Relaxed point defects in YInS3 (Pnma)

Each is one defect in a periodic cell, named by the atoms that it adds and removes. Nearby atoms may have rearranged, and its site needn't be the most stable one. Unless it was free, the lattice is the bulk crystal's, which may come from another functional.

One S vacancy (In16S47Y16, charge +2), relaxed in r2SCAN:
79
Lattice="7.9489 -7.5474 0 7.9489 7.5474 0 0 0 14.0462" pbc="T T T"
S 13.293 0.941 0.531
In 9.507 0.944 0.645
In 9.5 -2.822 0.684
S 5.128 -2.743 0.704
S 5.182 0.943 0.708
S 5.127 4.626 0.703
In 9.5 4.714 0.684
In 1.591 0.945 0.801
S 7.988 -4.707 1.591
S 8.045 -0.93 1.637
S 8.046 2.821 1.638
S 7.989 6.598 1.593
Y 5.212 -4.698 2.772
Y 13.16 -0.96 2.771
Y 5.235 -0.922 2.799
S 10.887 0.947 2.822
Y 5.235 2.811 2.799
S 10.79 -2.849 2.901
S 10.791 4.742 2.901
S 2.85 0.947 2.958
S 6.841 -2.836 4.122
S 6.858 0.941 4.147
S 14.781 0.941 4.102
S 6.841 4.717 4.123
Y 9.173 -4.709 4.311
Y 1.222 -0.95 4.309
Y 9.221 -0.94 4.275
Y 9.218 2.829 4.274
S 11.983 -0.956 5.352
S 4.046 -0.936 5.389
S 4.046 2.819 5.388
S 11.985 2.842 5.353
In 5.498 -2.807 6.331
S 9.212 0.947 6.333
In 13.426 0.943 6.287
In 5.495 4.692 6.331
S 9.201 -2.832 6.351
S 1.232 0.945 6.374
In 5.529 0.942 6.358
S 9.2 4.723 6.353
S 6.691 -4.686 7.648
S 14.64 -0.976 7.645
In 10.379 -4.718 7.734
S 6.715 -0.953 7.719
In 2.433 -0.939 7.733
In 10.388 -0.946 7.705
S 6.713 2.835 7.721
In 10.387 2.838 7.706
S 3.942 0.946 8.645
S 3.887 -2.834 8.721
S 11.837 -2.823 8.718
S 11.855 0.946 8.667
Y 14.657 0.942 9.543
Y 6.715 -2.832 9.764
Y 6.731 0.941 9.761
Y 6.718 4.722 9.76
S 9.07 -0.947 9.927
S 9.063 2.838 9.925
S 9.035 -4.812 9.975
S 1.086 -0.842 9.978
S 5.253 -4.828 11.149
S 13.192 -0.848 11.146
S 5.107 -0.965 11.184
Y 2.975 0.947 11.235
S 5.113 2.845 11.181
Y 10.617 -2.867 11.282
Y 10.711 0.947 11.279
Y 10.607 4.749 11.282
S 7.855 -2.838 12.409
S 7.902 0.941 12.4
S 7.854 4.723 12.408
S 10.505 -4.815 13.28
S 10.712 -0.973 13.32
S 2.553 -0.841 13.276
S 10.712 2.865 13.322
In 6.28 -4.535 13.436
In 14.224 -1.128 13.433
In 6.437 -0.904 13.405
In 6.439 2.789 13.405

One S vacancy (In16S47Y16, charge -2), loosely relaxed in r2SCAN:
79
Lattice="7.9489 -7.5474 0 7.9489 7.5474 0 0 0 14.0462" pbc="T T T"
In 9.519 0.941 0.648
S 5.238 -2.86 0.701
In 9.497 -2.832 0.659
In 1.554 0.942 0.729
S 5.214 0.942 0.698
S 5.236 4.739 0.703
In 9.499 4.717 0.664
S 13.228 0.942 0.753
S 8.026 -0.931 1.614
S 8.031 2.815 1.615
S 8.055 -4.708 1.702
S 8.054 6.593 1.705
Y 5.309 -4.705 2.785
Y 13.254 -0.959 2.786
Y 5.246 -0.947 2.761
Y 5.239 2.833 2.761
S 10.82 -2.789 2.862
S 2.866 0.946 2.948
S 10.857 0.943 2.854
S 10.825 4.679 2.863
S 6.83 -2.828 4.139
S 6.827 4.703 4.135
Y 9.179 -0.875 4.229
S 6.817 0.939 4.165
Y 9.184 2.757 4.228
S 7.116 -6.607 4.333
Y 9.286 -4.602 4.368
Y 1.337 -1.062 4.367
S 4.077 -0.953 5.256
S 12.08 -0.913 5.333
S 4.075 2.833 5.258
S 12.08 2.791 5.331
S 9.164 -2.583 6.196
S 9.161 4.467 6.196
S 9.234 0.942 6.33
In 5.441 -2.802 6.377
In 5.381 0.939 6.417
In 13.498 0.941 6.376
In 5.445 4.682 6.374
In 10.026 -4.974 7.518
In 2.05 -0.678 7.511
S 6.746 -4.709 7.722
In 10.397 -0.96 7.692
S 14.693 -0.956 7.721
S 6.69 -0.943 7.727
S 6.69 2.825 7.727
In 10.399 2.849 7.691
S 11.773 -2.908 8.606
S 3.825 -2.754 8.605
S 3.912 0.938 8.739
S 11.875 0.945 8.656
Y 6.674 -2.835 9.77
Y 6.613 0.942 9.767
Y 14.691 0.942 9.813
Y 6.677 4.72 9.773
S 9.061 -0.938 9.906
S 9.062 2.825 9.905
S 9.008 -4.729 10
S 1.053 -0.944 9.997
S 5.103 -4.73 11.157
Y 10.661 -2.855 11.225
S 5.077 -0.978 11.19
S 13.049 -0.942 11.156
Y 2.707 0.939 11.248
S 5.078 2.855 11.187
Y 10.661 4.734 11.226
Y 10.667 0.939 11.259
S 7.885 -2.82 12.403
S 7.864 0.94 12.374
S 7.878 4.698 12.403
S 7.877 -6.606 12.451
S 10.69 -0.938 13.32
S 10.687 2.827 13.318
In 6.431 -4.711 13.377
S 10.676 -4.719 13.368
In 14.376 -0.953 13.376
S 2.725 -0.944 13.368
In 6.422 -0.943 13.378
In 6.42 2.824 13.378

One S vacancy (In16S47Y16, charge +1, atomic moments summing to 0.6 μB), relaxed in r2SCAN:
79
Lattice="7.9489 -7.5474 0 7.9489 7.5474 0 0 0 14.0462" pbc="T T T"
S 5.25 -2.871 0.642
In 9.472 -2.833 0.682
S 13.195 0.845 0.687
S 5.194 0.923 0.693
In 9.511 0.936 0.652
S 5.137 4.611 0.702
In 9.506 4.711 0.674
In 1.566 0.945 0.776
S 8.04 -0.934 1.638
S 8.042 2.819 1.635
S 8.005 6.589 1.605
S 8.035 -4.726 1.695
Y 5.253 -4.736 2.734
Y 5.225 -0.976 2.737
Y 13.127 -0.97 2.788
Y 5.23 2.792 2.786
S 10.792 -2.833 2.9
S 2.866 0.94 2.935
S 10.832 0.948 2.865
S 10.817 4.736 2.873
S 6.842 -2.839 4.125
S 6.841 0.921 4.133
S 14.789 0.915 4.131
S 6.839 4.701 4.123
Y 9.19 -4.707 4.312
Y 1.241 -0.946 4.294
Y 9.197 -0.936 4.274
Y 9.21 2.832 4.264
S 11.989 2.843 5.342
S 11.979 -0.953 5.382
S 4.043 -0.936 5.368
S 4.048 2.828 5.389
In 5.493 -2.805 6.319
In 5.523 0.945 6.346
S 9.198 0.964 6.33
In 13.432 0.955 6.303
In 5.511 4.705 6.336
S 9.193 4.732 6.336
S 9.198 -2.826 6.358
S 1.238 0.948 6.373
S 6.691 -4.677 7.65
In 10.38 -4.705 7.74
S 14.635 -0.958 7.689
In 2.415 -0.92 7.735
S 6.698 -0.938 7.715
In 10.39 -0.935 7.694
S 6.706 2.852 7.723
In 10.381 2.851 7.695
S 3.938 0.962 8.649
S 3.871 -2.802 8.693
S 11.826 -2.809 8.738
S 11.851 0.956 8.653
Y 14.628 0.987 9.608
Y 6.679 -2.821 9.769
Y 6.735 0.966 9.767
Y 6.707 4.737 9.785
S 9.062 -0.905 9.896
S 9.065 2.863 9.925
S 9.02 -4.804 9.971
S 1.091 -0.836 9.991
S 5.129 -4.739 11.094
S 5.106 -0.937 11.17
S 13.194 -0.816 11.175
Y 2.952 0.948 11.244
S 5.104 2.855 11.186
Y 10.559 -2.84 11.289
Y 10.717 0.963 11.275
Y 10.646 4.745 11.288
S 7.896 -2.78 12.355
S 7.893 0.948 12.399
S 7.851 4.752 12.422
In 6.52 -4.787 13.31
S 10.518 -4.806 13.288
S 10.707 -0.969 13.319
S 2.598 -0.854 13.296
S 10.704 2.848 13.335
In 6.437 -0.939 13.394
In 6.441 2.796 13.399
In 14.226 -1.081 13.472

One S vacancy (In16S47Y16, charge -1, atomic moments summing to 0.7 μB), relaxed in r2SCAN:
79
Lattice="7.9489 -7.5474 0 7.9489 7.5474 0 0 0 14.0462" pbc="T T T"
S 5.231 -2.854 0.697
In 9.49 -2.822 0.655
In 1.537 0.943 0.71
S 5.209 0.942 0.702
In 9.515 0.943 0.664
S 5.229 4.735 0.7
In 9.491 4.707 0.658
S 13.217 0.942 0.751
S 8.024 -0.93 1.625
S 8.026 2.817 1.625
S 8.041 -4.702 1.685
S 8.042 6.589 1.688
Y 5.297 -4.703 2.78
Y 13.24 -0.961 2.78
Y 5.23 -0.945 2.761
Y 5.223 2.83 2.762
S 10.814 -2.796 2.859
S 2.848 0.945 2.935
S 10.842 0.942 2.874
S 10.818 4.68 2.859
S 6.821 -2.814 4.144
S 6.816 4.691 4.141
S 6.815 0.939 4.159
Y 9.18 2.779 4.248
S 7.096 -6.608 4.315
Y 9.255 -4.612 4.297
Y 1.308 -1.055 4.297
Y 9.177 -0.899 4.251
S 4.037 -0.945 5.288
S 12.065 -0.92 5.341
S 4.032 2.82 5.296
S 12.066 2.796 5.34
S 9.193 -2.687 6.227
S 9.187 4.564 6.226
S 9.226 0.941 6.332
In 5.443 -2.807 6.376
In 5.413 0.936 6.394
In 13.489 0.94 6.38
In 5.446 4.686 6.374
In 10.12 -4.947 7.594
In 2.136 -0.696 7.573
S 6.768 -4.724 7.709
In 10.396 -0.961 7.692
S 6.698 -0.949 7.712
S 14.715 -0.944 7.707
S 6.693 2.826 7.712
In 10.397 2.85 7.693
S 11.782 -2.908 8.606
S 3.828 -2.748 8.601
S 3.943 0.938 8.726
S 11.87 0.944 8.653
Y 6.684 -2.833 9.764
Y 6.65 0.941 9.77
Y 14.68 0.94 9.801
Y 6.689 4.718 9.767
S 9.065 -0.944 9.903
S 9.062 2.83 9.903
S 9.03 -4.729 9.985
S 1.078 -0.936 9.98
S 5.095 -4.722 11.144
S 13.043 -0.949 11.143
Y 10.675 -2.85 11.248
S 5.081 -0.972 11.18
S 5.083 2.848 11.178
Y 10.675 4.729 11.245
Y 2.728 0.94 11.28
Y 10.665 0.941 11.265
S 7.87 -6.607 12.441
S 7.878 -2.822 12.398
S 7.864 0.94 12.381
S 7.873 4.703 12.399
S 10.689 -0.935 13.324
S 10.687 2.825 13.323
In 6.417 -4.711 13.368
S 10.675 -4.717 13.369
In 14.362 -0.953 13.368
S 2.724 -0.945 13.366
In 6.417 -0.942 13.379
In 6.417 2.824 13.38

One Y vacancy (In16S48Y15, charge -3), relaxed in r2SCAN:
79
Lattice="7.9489 -7.5474 0 7.9489 7.5474 0 0 0 14.0462" pbc="T T T"
In 1.599 0.944 0.481
In 9.508 0.945 0.649
S 5.266 -2.867 0.711
In 9.496 -2.859 0.695
S 5.262 0.943 0.67
S 5.267 4.751 0.712
In 9.496 4.752 0.697
S 13.138 0.943 0.758
S 8.039 -4.762 1.685
S 8.044 -0.949 1.652
S 8.046 2.841 1.653
S 8.038 6.654 1.687
Y 5.226 -0.942 2.729
Y 5.226 2.832 2.728
Y 5.253 -4.719 2.768
Y 13.204 -0.94 2.768
S 2.879 0.946 2.829
S 10.819 -2.791 2.907
S 10.783 0.949 2.905
S 10.818 4.685 2.909
S 6.84 -2.827 4.14
S 6.84 4.709 4.143
Y 9.241 -4.724 4.24
Y 1.292 -0.937 4.242
S 6.815 0.942 4.156
S 14.767 0.942 4.163
Y 9.189 -0.942 4.276
Y 9.187 2.829 4.277
S 4.051 -0.964 5.291
S 4.05 2.849 5.289
S 11.972 -0.944 5.365
S 11.972 2.831 5.365
S 9.207 -2.847 6.316
S 1.266 0.947 6.301
S 9.194 0.946 6.335
S 9.207 4.74 6.319
In 5.482 -2.818 6.352
In 5.396 0.943 6.377
In 13.415 0.944 6.356
In 5.478 4.704 6.355
S 6.661 -4.735 7.68
S 6.704 -0.965 7.704
In 10.356 -0.955 7.729
S 14.61 -0.927 7.677
S 6.703 2.848 7.705
In 10.358 2.847 7.729
In 10.313 -4.738 7.789
In 2.367 -0.919 7.791
S 3.939 0.946 8.532
S 3.877 -2.813 8.663
S 11.825 -2.843 8.661
S 11.83 0.946 8.666
Y 6.754 -2.843 9.777
Y 6.611 0.943 9.813
Y 14.713 0.943 9.802
Y 6.759 4.735 9.776
S 8.942 -4.655 9.901
S 9.062 -0.939 9.932
S 9.062 2.833 9.931
S 8.944 6.549 9.902
S 5.102 -4.732 11.145
S 5.169 -1.024 11.125
S 13.051 -0.936 11.145
S 5.172 2.908 11.124
Y 10.651 -2.993 11.311
Y 10.7 0.943 11.292
Y 10.651 4.879 11.313
S 7.841 -6.606 12.448
S 7.899 -2.853 12.426
S 7.891 0.941 12.4
S 7.9 4.737 12.428
In 6.409 -0.958 13.32
S 10.682 -0.928 13.321
In 6.41 2.842 13.319
S 10.681 2.818 13.321
In 6.41 -4.742 13.37
In 14.359 -0.921 13.371
S 10.733 -4.611 13.476
S 2.785 -1.046 13.476

One In vacancy (In15S48Y16, charge -3), loosely relaxed in r2SCAN:
79
Lattice="7.9489 -7.5474 0 7.9489 7.5474 0 0 0 14.0462" pbc="T T T"
S 5.178 0.942 0.641
In 9.454 -2.934 0.685
S 5.217 -2.827 0.693
In 9.481 0.946 0.685
S 13.148 0.942 0.69
S 5.217 4.71 0.694
In 9.454 4.824 0.682
S 8.018 -0.954 1.636
S 8.019 2.846 1.636
S 7.997 -4.748 1.671
S 7.997 6.638 1.669
Y 5.332 -4.692 2.723
Y 13.287 -0.968 2.723
Y 5.148 -0.904 2.744
Y 5.148 2.791 2.744
S 10.816 -2.814 2.885
S 2.945 0.946 2.939
S 10.79 0.948 2.895
S 10.814 4.709 2.885
S 6.819 0.939 4.134
Y 9.264 -4.773 4.155
S 6.817 -2.777 4.153
Y 9.184 -0.951 4.237
Y 1.315 -0.886 4.154
S 14.804 0.94 4.153
Y 9.183 2.836 4.238
S 6.818 4.655 4.152
S 4.048 -0.962 5.404
S 12.005 -0.941 5.355
S 4.046 2.848 5.405
S 12.002 2.824 5.356
S 9.205 -2.832 6.303
S 1.24 0.948 6.32
S 9.199 0.945 6.309
In 13.454 0.943 6.341
S 9.205 4.727 6.301
In 5.508 -2.835 6.354
In 5.487 0.943 6.362
In 5.508 4.72 6.356
S 6.683 -4.719 7.722
In 10.369 -4.726 7.701
In 2.417 -0.929 7.7
S 6.7 -0.941 7.727
In 10.376 -0.95 7.689
S 14.635 -0.945 7.719
S 6.7 2.823 7.728
In 10.375 2.841 7.688
S 3.896 -2.83 8.668
S 11.846 -2.825 8.669
S 3.872 0.946 8.698
S 11.835 0.947 8.675
Y 6.696 -2.832 9.806
Y 6.715 0.942 9.792
Y 14.632 0.942 9.812
Y 6.695 4.724 9.807
S 9.04 -4.691 9.895
S 1.093 -0.96 9.895
S 9.06 -0.92 9.905
S 9.059 2.816 9.905
S 5.11 -0.931 11.133
S 5.11 2.81 11.131
S 5.106 -4.717 11.207
S 13.053 -0.951 11.207
Y 10.698 -2.814 11.311
Y 10.693 0.944 11.34
Y 10.704 4.703 11.311
Y 2.607 0.944 11.491
S 7.872 -6.605 12.302
S 7.857 -2.808 12.375
S 7.865 0.942 12.395
S 7.856 4.691 12.374
S 10.666 -4.578 13.254
S 2.717 -1.077 13.253
In 6.388 -0.951 13.365
S 10.645 -0.92 13.356
In 14.514 -0.902 13.448
In 6.386 2.836 13.363
S 10.646 2.811 13.355
In 6.568 -4.761 13.451

One In vacancy (In15S48Y16, charge -2, atomic moments summing to 0.7 μB), loosely relaxed in r2SCAN:
79
Lattice="7.9489 -7.5474 0 7.9489 7.5474 0 0 0 14.0462" pbc="T T T"
S 5.171 0.94 0.631
In 9.44 -2.907 0.694
S 5.209 -2.81 0.669
In 9.486 0.945 0.684
S 13.146 0.942 0.69
S 5.209 4.695 0.669
In 9.435 4.797 0.698
S 7.995 -0.94 1.627
S 7.995 2.827 1.631
S 7.982 -4.734 1.659
S 7.986 6.631 1.66
Y 5.309 -4.689 2.734
Y 13.262 -0.974 2.731
Y 5.13 -0.91 2.763
Y 5.134 2.802 2.76
S 10.8 -2.809 2.886
S 2.953 0.948 2.921
S 10.789 0.946 2.891
S 10.801 4.703 2.885
S 6.817 -2.783 4.15
S 6.801 0.941 4.133
S 14.789 0.94 4.145
S 6.822 4.664 4.15
Y 9.251 -4.782 4.167
Y 1.303 -0.875 4.167
Y 9.172 -0.934 4.248
Y 9.175 2.82 4.248
S 4.041 -0.962 5.41
S 12.003 -0.94 5.361
S 4.042 2.846 5.41
S 12.002 2.823 5.362
S 9.205 -2.834 6.297
S 1.235 0.944 6.328
S 9.189 0.946 6.322
In 13.454 0.942 6.348
S 9.207 4.724 6.298
In 5.51 -2.836 6.355
In 5.485 0.942 6.363
In 5.51 4.721 6.353
S 6.691 -4.719 7.725
In 10.376 -4.723 7.696
In 2.427 -0.934 7.699
S 6.701 -0.941 7.727
In 10.377 -0.946 7.688
S 14.642 -0.944 7.724
S 6.699 2.828 7.731
In 10.378 2.838 7.69
S 3.904 -2.835 8.663
S 11.851 -2.819 8.663
S 3.879 0.947 8.696
S 11.84 0.946 8.674
Y 6.704 -2.836 9.798
Y 6.712 0.942 9.786
Y 14.652 0.943 9.811
Y 6.702 4.726 9.802
S 9.056 -4.692 9.896
S 1.109 -0.961 9.898
S 9.061 -0.922 9.907
S 9.06 2.816 9.906
S 5.121 -4.722 11.21
S 5.098 -0.938 11.154
S 13.07 -0.945 11.21
S 5.104 2.819 11.152
Y 10.712 -2.8 11.294
Y 10.701 0.946 11.332
Y 10.717 4.685 11.291
Y 2.645 0.947 11.433
S 7.91 -6.61 12.32
S 7.872 -2.825 12.381
S 7.873 0.945 12.387
S 7.876 4.709 12.382
S 10.65 -4.587 13.267
S 2.706 -1.072 13.274
In 6.565 -4.776 13.442
In 6.418 -0.948 13.356
S 10.646 -0.924 13.358
In 14.51 -0.892 13.445
In 6.417 2.837 13.359
S 10.649 2.819 13.364

One interstitial S atom (In16S49Y16, charge -2), loosely relaxed in r2SCAN:
81
Lattice="7.9489 -7.5474 0 7.9489 7.5474 0 0 0 14.0462" pbc="T T T"
S 12.125 -1.948 0.125
S 5.243 -2.787 0.715
In 1.505 0.949 0.675
In 9.531 1.018 0.739
S 13.175 1.134 0.715
In 9.412 4.729 0.66
In 9.605 -2.865 0.805
S 5.254 0.867 0.764
S 5.622 4.314 1.066
S 7.967 6.618 1.64
S 8.036 -4.698 1.719
S 8.098 -0.926 1.724
S 8.078 2.797 1.748
Y 13.148 -0.975 2.696
Y 5.259 -4.694 2.761
Y 5.255 -0.983 2.768
S 2.827 0.923 2.915
S 10.882 0.915 2.907
S 10.795 4.745 2.87
Y 5.126 2.667 2.995
S 10.876 -2.902 3.09
S 14.794 0.923 4.138
S 6.87 -2.835 4.174
S 6.839 0.883 4.214
S 6.823 4.685 4.193
Y 9.174 -4.727 4.31
Y 9.234 -0.962 4.285
Y 1.201 -0.946 4.264
Y 9.239 2.826 4.275
S 11.999 2.851 5.333
S 4.029 -0.945 5.372
S 11.996 -0.934 5.362
S 4.001 2.793 5.498
S 9.209 0.962 6.335
In 13.459 0.955 6.325
S 9.197 4.73 6.323
In 5.5 -2.816 6.357
S 9.195 -2.81 6.373
S 1.237 0.943 6.356
In 5.498 0.919 6.407
In 5.501 4.732 6.372
S 6.705 -4.693 7.709
In 10.38 -4.704 7.742
In 2.436 -0.935 7.706
S 6.698 -0.94 7.745
In 10.399 -0.928 7.703
S 14.646 -0.936 7.708
S 6.692 2.834 7.736
In 10.389 2.872 7.675
S 11.881 1.006 8.598
S 3.908 -2.807 8.693
S 11.845 -2.814 8.712
S 3.895 0.942 8.72
Y 14.659 0.986 9.749
Y 6.724 -2.801 9.797
Y 6.678 0.967 9.783
Y 6.689 4.758 9.777
S 9.052 -4.666 9.922
S 1.08 -0.922 9.9
S 9.073 -0.883 9.886
S 9.045 2.919 9.874
S 12.996 -0.86 10.993
Y 10.727 1.105 11.137
S 5.024 2.87 11.125
S 5.114 -4.673 11.161
S 5.095 -0.935 11.196
Y 2.714 0.936 11.283
Y 10.663 4.777 11.304
Y 10.684 -2.772 11.367
S 7.885 -6.557 12.336
S 7.83 0.984 12.332
S 7.916 -2.794 12.38
S 7.759 4.738 12.379
S 10.478 -0.573 13.08
In 14.291 -0.803 13.227
S 10.71 -4.859 13.307
S 2.692 -0.945 13.345
In 6.339 2.732 13.279
S 10.635 2.938 13.305
In 6.463 -4.652 13.39
In 6.475 -0.936 13.411

One interstitial S atom (In16S49Y16, charge -1, atomic moments summing to 0.7 μB), loosely relaxed in r2SCAN:
81
Lattice="7.9489 -7.5474 0 7.9489 7.5474 0 0 0 14.0462" pbc="T T T"
S 12.142 -1.951 0.133
S 5.238 -2.797 0.711
In 1.513 0.941 0.686
In 9.55 1.022 0.735
S 13.172 1.114 0.685
In 9.414 4.728 0.664
In 9.571 -2.886 0.796
S 5.253 0.863 0.769
S 5.638 4.308 1.069
S 7.959 6.615 1.621
S 8.031 -4.718 1.707
S 8.122 -0.942 1.689
S 8.087 2.785 1.741
Y 13.149 -0.986 2.704
Y 5.253 -4.706 2.754
Y 5.239 -1.001 2.769
S 2.822 0.909 2.926
S 10.886 0.909 2.908
S 10.793 4.741 2.87
S 10.857 -2.919 3.048
Y 5.131 2.652 2.993
S 14.787 0.912 4.134
S 6.862 -2.846 4.166
S 6.843 0.863 4.201
S 6.826 4.676 4.191
Y 9.169 -4.732 4.318
Y 1.201 -0.962 4.273
Y 9.233 -0.97 4.29
Y 9.238 2.83 4.28
S 12.004 2.849 5.345
S 4.035 -0.951 5.385
S 12 -0.948 5.368
S 4.011 2.795 5.497
S 9.207 0.961 6.331
In 13.456 0.954 6.325
S 9.194 4.727 6.339
In 5.505 -2.818 6.357
S 9.194 -2.814 6.37
S 1.236 0.938 6.355
In 5.503 0.921 6.402
In 5.511 4.727 6.371
S 6.709 -4.689 7.706
In 10.383 -4.702 7.736
In 2.435 -0.933 7.707
S 6.702 -0.934 7.736
In 10.392 -0.924 7.701
S 14.649 -0.928 7.703
S 6.695 2.835 7.737
In 10.387 2.873 7.68
S 11.872 1.007 8.595
S 3.906 -2.799 8.685
S 11.846 -2.803 8.699
S 3.888 0.948 8.714
Y 14.663 0.994 9.74
Y 6.724 -2.793 9.791
Y 6.677 0.967 9.78
Y 6.687 4.764 9.77
S 9.064 -4.653 9.925
S 1.085 -0.905 9.905
S 9.072 -0.88 9.888
S 9.046 2.931 9.887
S 13.009 -0.844 11.01
S 5.111 -4.664 11.149
Y 10.722 1.106 11.144
S 5.02 2.876 11.135
S 5.097 -0.928 11.196
Y 10.693 -2.758 11.345
Y 2.711 0.954 11.297
Y 10.667 4.798 11.3
S 7.888 -6.536 12.347
S 7.831 0.987 12.34
S 7.919 -2.792 12.405
S 7.741 4.756 12.404
S 10.476 -0.592 13.091
In 14.302 -0.785 13.23
In 6.34 2.728 13.285
S 10.632 2.944 13.3
S 10.702 -4.806 13.354
In 6.443 -4.648 13.377
S 2.694 -0.929 13.354
In 6.465 -0.933 13.41

One interstitial Y atom (In16S48Y17, charge +3), loosely relaxed in r2SCAN:
81
Lattice="7.9489 -7.5474 0 7.9489 7.5474 0 0 0 14.0462" pbc="T T T"
In 3.499 -2.827 0.391
Y 8.368 4.719 0.641
In 9.523 -2.829 0.746
S 5.139 0.794 0.674
S 13.089 1.09 0.674
S 5.533 4.716 0.74
In 9.559 0.853 0.813
In 1.61 1.037 0.815
S 5.745 -2.832 0.955
S 8.071 -4.691 1.736
S 8.07 -0.964 1.736
S 7.903 2.503 1.839
S 7.901 6.936 1.837
Y 13.155 -0.904 2.838
Y 5.205 2.797 2.839
S 10.697 4.72 2.781
S 10.905 -2.825 2.889
Y 5.285 -4.765 2.958
Y 5.288 -0.894 2.958
S 2.921 0.933 2.966
S 10.87 0.96 2.964
S 6.813 4.716 4.127
S 6.841 -2.833 4.233
Y 9.238 -4.7 4.339
Y 9.24 -0.96 4.339
Y 1.183 -0.907 4.319
S 6.792 0.929 4.272
S 14.74 0.956 4.271
Y 9.134 2.794 4.32
S 3.978 -0.981 5.414
S 11.956 -0.94 5.4
S 4.006 2.824 5.399
S 11.927 2.866 5.413
In 5.462 4.715 6.328
S 9.137 4.719 6.324
In 5.477 -2.832 6.401
S 9.168 -2.828 6.377
In 5.415 0.917 6.415
S 9.152 0.925 6.372
S 1.203 0.964 6.372
In 13.364 0.967 6.415
In 10.336 -4.721 7.739
In 2.384 -0.95 7.682
In 10.336 -0.937 7.74
S 14.599 -0.936 7.692
S 6.651 2.819 7.692
In 10.332 2.838 7.682
S 6.656 -4.702 7.764
S 6.657 -0.964 7.765
S 3.849 -2.83 8.678
S 11.788 -2.83 8.678
S 3.854 0.914 8.673
S 11.803 0.974 8.673
Y 6.557 4.714 9.653
Y 6.605 -2.832 9.819
Y 6.645 0.922 9.757
Y 14.595 0.961 9.759
S 9.007 -4.726 9.948
S 1.037 -0.901 9.866
S 9.008 -0.933 9.949
S 8.986 2.79 9.868
S 12.863 -0.921 11.045
S 4.914 2.797 11.045
Y 10.474 4.718 11.095
Y 2.7 0.945 11.241
Y 10.649 0.935 11.24
S 5.001 -4.716 11.252
Y 10.575 -2.832 11.269
S 5.002 -0.954 11.253
S 7.585 4.714 12.196
S 7.865 -6.703 12.372
S 7.868 -2.833 12.425
S 7.864 1.038 12.372
In 14.034 -0.804 13.217
In 6.086 2.689 13.218
In 6.551 -4.823 13.319
S 2.313 -1.043 13.318
In 6.553 -0.84 13.321
S 10.264 2.934 13.316
S 10.691 -4.728 13.395
S 10.69 -0.931 13.396

One interstitial Y atom (In16S48Y17, charge +2, atomic moments summing to 0.7 μB), loosely relaxed in r2SCAN:
81
Lattice="7.9489 -7.5474 0 7.9489 7.5474 0 0 0 14.0462" pbc="T T T"
In 3.458 -2.847 0.431
Y 8.25 4.769 0.564
In 9.543 -2.822 0.747
S 5.143 0.79 0.668
S 13.085 1.183 0.738
In 9.55 0.861 0.82
In 1.556 1.044 0.802
S 5.465 4.581 0.794
S 5.727 -2.811 0.947
S 8.064 -4.657 1.747
S 8.065 -0.966 1.724
S 7.929 2.541 1.832
S 7.904 6.924 1.895
Y 13.165 -0.903 2.806
Y 5.202 2.775 2.841
S 10.727 4.732 2.821
S 10.897 -2.818 2.905
Y 5.286 -0.882 2.946
S 2.907 0.931 2.949
Y 5.283 -4.76 2.957
S 10.863 0.956 2.969
S 6.811 4.714 4.14
S 6.838 -2.817 4.233
Y 9.239 -4.704 4.331
Y 9.233 -0.956 4.329
Y 1.185 -0.905 4.335
S 6.807 0.921 4.269
S 14.745 0.964 4.281
Y 9.142 2.801 4.313
S 3.988 -0.974 5.42
S 11.958 -0.935 5.392
S 4 2.818 5.411
S 11.932 2.865 5.423
In 5.459 4.719 6.324
S 9.153 4.717 6.336
In 5.483 -2.831 6.41
S 9.168 -2.82 6.368
In 5.429 0.92 6.417
S 9.156 0.925 6.366
S 1.208 0.961 6.379
In 13.376 0.962 6.416
In 10.348 -4.719 7.728
In 2.399 -0.951 7.69
In 10.337 -0.935 7.734
S 14.615 -0.938 7.674
S 6.652 2.819 7.689
In 10.364 2.828 7.675
S 6.657 -4.701 7.77
S 6.665 -0.968 7.775
S 3.854 -2.831 8.698
S 11.789 -2.825 8.672
S 3.866 0.914 8.675
S 11.827 0.959 8.665
Y 6.516 4.726 9.649
Y 6.595 -2.835 9.834
Y 6.649 0.924 9.762
Y 14.599 0.952 9.769
S 9.016 2.743 9.836
S 9.028 -4.701 9.927
S 1.038 -0.897 9.864
S 9.02 -0.935 9.957
S 12.877 -0.923 11.035
S 4.899 2.792 11.039
Y 10.424 4.694 11.108
S 5.007 -4.73 11.247
Y 10.674 0.926 11.239
Y 2.679 0.955 11.245
Y 10.59 -2.822 11.278
S 5.005 -0.945 11.25
S 7.615 4.608 12.1
S 7.925 -6.625 12.318
S 7.87 -2.836 12.431
S 7.857 1.029 12.371
In 14.106 -0.799 13.231
In 6.069 2.676 13.21
In 6.542 -4.824 13.33
S 2.27 -1.053 13.32
In 6.539 -0.851 13.319
S 10.235 2.918 13.317
S 10.687 -4.717 13.392
S 10.702 -0.917 13.402
